ZrAg5 (Cmmm)

This crystal was derived from TiPd5 (Cmmm; itself a constructed crystal) by replacing Ti by Zr, then replacing Pd by Ag.

Method
Structure relaxed by r2SCAN in a DFT program. Relaxed separately: the hybrid HSE06, PBEsol and the machine-learned potential PET-OMat-S.

Computing times, on virtual CPUs of a shared AMD EPYC server
Method | k-points | One run
r2SCAN | 10×10×9 | 98 s on 1 CPU
PBEsol | 10×10×9 | 53 s on 1 CPU
r2SCAN+rVV10 | 10×10×9 | 63 s on 1 CPU
HSE06 | 8×8×7 | 51 s on 8 CPUs
PET-OMat-S | n/a | under 1 s on 1 CPU
One run is the wall time to compute the 6-atom cell from scratch, at fixed geometry with those k-points, plus any analysis of its bands, orbitals and charges, which differs between methods.

HSE06 tends to make a metal's bands too wide and its moments too large, so a GGA is often nearer to measurement. The density of states is a broadened average over interpolated bands, and can be 20% or more from the value at the Fermi level itself.

Structure
The crystal is orthorhombic (Cmmm). Its primitive cell in POSCAR format:
ZrAg5
1.0
2.1718 -6.1663 0
2.1718 6.1663 0
0 0 4.0783
Zr Ag
1 5
Direct
0 0 0
0.5 0.5 0.5
0.6673 0.3327 0
0.3327 0.6673 0
0.8309 0.1691 0.5
0.1691 0.8309 0.5

Properties
Property | Method and value
Formation energy (eV/atom) | r2SCAN gives 0.072, HSE06 gives 0.094, PBEsol gives 0.034, PET-OMat-S gives 0.032
Volume per atom (Å³) | r2SCAN gives 18.21, HSE06 gives 18.52, PBEsol gives 17.58, PET-OMat-S gives 18.64
Bulk modulus (GPa) | HSE06 gives 94, PBEsol gives 119, PET-OMat-S gives 95
Density of states at E_F (states/eV per atom) | r2SCAN gives 0.66, HSE06 gives 0.55, PBEsol gives 0.72
Shear modulus (GPa) | PBEsol gives 31, PET-OMat-S gives 25
Debye temperature from elasticity (K) | PBEsol gives 229, PET-OMat-S gives 205
Highest phonon at Γ (cm⁻¹) | r2SCAN gives 167, HSE06 gives 161, PBEsol gives 174, PET-OMat-S gives 165

It has no band gap in r2SCAN. It has none in HSE06 either.

Stability
At 0 K, r2SCAN finds no imaginary vibration at the zone centre. In r2SCAN it is unstable against its elements.